Relaxed structures: Pm-3m Sr3BiN(110) on Pm-3m BaSnO3(110)

2 cells of Sr3BiN(110) on 3 of BaSnO3(110), with [1-10] along [1-11]; the film is strained by −3.1% and −3.1% in the plane and +1.6% along its normal. The learned potential PET-MAD placed the film on the substrate, for up to three pairs of terminations. DFT then relaxed up to 6 Å on each side of the interface, with the rest of the substrate held and the rest of the film rigid, and the same atoms of each slab alone.

The interface (21 Ba, 12 Bi, 12 N, 63 O, 21 Sn and 36 Sr atoms), relaxed in r2SCAN+rVV10:
165
Lattice="4.1233 5.8312 0 -8.2465 5.8312 0 0 0 57.6" pbc="T T F"
O -6.184 4.471 7.127
O -2.061 4.47 7.127
O 2.063 4.471 7.127
Ba -4.122 5.684 8.135
Ba 0.001 5.684 8.135
Ba -4.122 11.515 8.135
O 0.001 2.621 8.279
O -4.122 8.452 8.279
O 0.001 8.452 8.279
Sn -2.06 2.974 8.376
Sn 2.063 2.974 8.376
Sn -2.06 8.805 8.376
O -6.185 7.136 9.574
O -2.061 7.136 9.574
O 2.062 7.136 9.574
O -2.065 4.23 9.947
O 2.058 4.23 9.947
O -2.065 10.061 9.947
O -0.001 0.017 11.206
Sn -6.185 5.826 11.21
O -4.124 5.848 11.206
Sn -2.062 5.826 11.21
O -0.001 5.848 11.206
Sn 2.061 5.826 11.21
Ba -0.002 2.889 11.257
Ba -4.126 8.72 11.257
Ba -0.003 8.72 11.257
O -2.062 1.458 12.679
O -6.185 4.373 12.679
O -2.062 4.373 12.679
O 2.062 4.373 12.679
O -6.185 7.289 12.679
O -2.062 7.289 12.679
Ba 0 0 14.137
O -4.123 2.916 14.137
Sn -2.062 2.916 14.137
O 0 2.916 14.137
Sn 2.062 2.916 14.137
Ba -4.123 5.831 14.137
Ba 0 5.831 14.137
O -4.123 8.747 14.137
Sn -2.062 8.747 14.137
O -2.062 1.458 15.595
O -6.185 4.373 15.595
O -2.062 4.373 15.595
O 2.062 4.373 15.595
O -6.185 7.289 15.595
O -2.062 7.289 15.595
O 0 0 17.052
Ba -4.123 2.916 17.052
Ba 0 2.916 17.052
Sn -6.185 5.831 17.052
O -4.123 5.831 17.052
Sn -2.062 5.831 17.052
O 0 5.831 17.052
Sn 2.062 5.831 17.052
Ba -4.123 8.747 17.052
O -2.062 1.458 18.51
O -6.185 4.373 18.51
O -2.062 4.373 18.51
O 2.062 4.373 18.51
O -6.185 7.289 18.51
O -2.062 7.289 18.51
Ba 0 0 19.968
O -4.123 2.916 19.968
Sn -2.062 2.916 19.968
O 0 2.916 19.968
Sn 2.062 2.916 19.968
Ba -4.123 5.831 19.968
Ba 0 5.831 19.968
O -4.123 8.747 19.968
Sn -2.062 8.747 19.968
O -2.062 1.458 21.426
O -6.185 4.373 21.426
O -2.062 4.373 21.426
O 2.062 4.373 21.426
O -6.185 7.289 21.426
O -2.062 7.289 21.426
Ba 0.016 2.898 22.811
O 0.026 5.877 22.843
Sn -6.211 5.809 22.9
O -4.136 5.773 22.903
Sn -2.035 5.823 22.861
Sn 2.058 5.843 22.858
O 4.104 5.818 22.914
Ba -4.042 8.728 22.946
Ba -0.101 8.726 22.973
O 1.919 4.335 24.19
O -2.062 7.197 24.298
O -1.846 4.382 24.415
O -6.221 7.266 24.394
O -2.072 10.209 24.42
O 2.088 7.204 24.5
Ba -4.147 5.97 25.548
Sn 2.013 3.059 25.709
O -3.984 2.906 25.796
Sn -1.983 2.972 25.824
Ba -0.041 5.987 25.752
O -4.265 8.684 25.812
Ba -4.132 11.517 25.83
O 0.042 2.53 26.107
Sn -1.968 8.958 26.356
O 1.818 4.545 27.016
O -5.993 5.039 27.268
O -1.936 3.82 27.64
Sr 0.464 3.263 28.608
Sr -3.412 5.548 28.771
Sr -6.788 5.305 29.616
Sr -2.713 2.404 29.776
N -0.442 1.289 30.227
N -4.519 4.148 30.389
Bi -4.743 8.308 30.442
Bi -0.594 5.562 30.66
Sr 2.597 5.487 31.93
Sr -1.607 8.457 31.996
Sr 0.461 2.524 32.172
Sr -3.684 5.446 32.274
Sr -0.497 5.556 34.024
Sr -4.65 8.456 33.987
Bi -2.582 2.599 34.143
N 1.544 4.067 34.079
Bi -6.733 5.512 34.148
N -2.593 6.996 34.117
Sr 0.505 2.611 35.915
Sr -3.619 5.526 35.915
Sr 2.566 5.526 35.915
Sr -1.557 8.442 35.915
N -0.526 1.153 37.787
Sr -2.588 2.611 37.787
N -4.649 4.068 37.787
Sr -6.711 5.526 37.787
Bi -0.526 5.526 37.787
Bi -4.649 8.442 37.787
Sr 0.505 2.611 39.658
Sr -3.619 5.526 39.658
Sr 2.566 5.526 39.658
Sr -1.557 8.442 39.658
Bi -2.588 2.611 41.53
N 1.535 4.068 41.53
Bi -6.711 5.526 41.53
Sr -0.526 5.526 41.53
N -2.588 6.984 41.53
Sr -4.649 8.442 41.53
Sr 0.505 2.611 43.401
Sr -3.619 5.526 43.401
Sr 2.566 5.526 43.401
Sr -1.557 8.442 43.401
N -0.526 1.153 45.273
Sr -2.588 2.611 45.273
N -4.649 4.068 45.273
Sr -6.711 5.526 45.273
Bi -0.526 5.526 45.273
Bi -4.649 8.442 45.273
Sr 2.498 5.433 47.019
Sr -1.625 8.348 47.019
Sr 0.47 2.559 47.264
Sr -3.653 5.475 47.264
Bi -2.637 2.542 48.833
Bi -6.76 5.457 48.833
N 1.664 4.25 49.082
N -2.459 7.165 49.082
Sr -0.677 5.312 49.265
Sr -4.8 8.228 49.265
Sr 2.757 5.795 50.45
Sr -1.367 8.711 50.45

The strained slab of Pm-3m Sr3BiN(110) alone (12 Bi, 12 N and 36 Sr atoms), relaxed in r2SCAN+rVV10:
60
Lattice="4.1233 5.8312 0 -8.2465 5.8312 0 0 0 35.84" pbc="T T F"
Sr 0.726 2.917 7.127
Sr -3.397 5.833 7.127
Sr -2.703 2.441 8.42
Sr -6.826 5.357 8.42
N -0.363 1.376 8.525
N -4.487 4.292 8.525
Bi -0.567 5.463 8.731
Bi -4.69 8.378 8.731
Sr 2.533 5.473 10.325
Sr -1.59 8.389 10.325
Sr 0.454 2.533 10.572
Sr -3.669 5.448 10.572
Bi -2.6 2.586 12.308
N 1.562 4.098 12.296
Bi -6.723 5.502 12.308
Sr -0.504 5.55 12.313
N -2.562 7.014 12.296
Sr -4.628 8.465 12.313
Sr 0.521 2.626 14.166
Sr -3.603 5.542 14.166
Sr 2.582 5.542 14.166
Sr -1.541 8.457 14.166
N -0.51 1.168 16.038
Sr -2.572 2.626 16.038
N -4.633 4.084 16.038
Sr -6.695 5.542 16.038
Bi -0.51 5.542 16.038
Bi -4.633 8.457 16.038
Sr 0.521 2.626 17.91
Sr -3.603 5.542 17.91
Sr 2.582 5.542 17.91
Sr -1.541 8.457 17.91
Bi -2.572 2.626 19.781
N 1.552 4.084 19.781
Bi -6.695 5.542 19.781
Sr -0.51 5.542 19.781
N -2.572 7 19.781
Sr -4.633 8.457 19.781
Sr 0.521 2.626 21.652
Sr -3.603 5.542 21.652
Sr 2.582 5.542 21.652
Sr -1.541 8.457 21.652
N -0.51 1.168 23.524
Sr -2.572 2.626 23.524
N -4.633 4.084 23.524
Sr -6.695 5.542 23.524
Bi -0.51 5.542 23.524
Bi -4.633 8.457 23.524
Sr 2.514 5.448 25.27
Sr -1.609 8.364 25.27
Sr 0.486 2.575 25.516
Sr -3.637 5.491 25.516
Bi -2.621 2.558 27.084
Bi -6.744 5.473 27.084
N 1.68 4.266 27.333
N -2.443 7.181 27.333
Sr -0.661 5.328 27.516
Sr -4.784 8.244 27.516
Sr 2.773 5.811 28.701
Sr -1.35 8.727 28.701
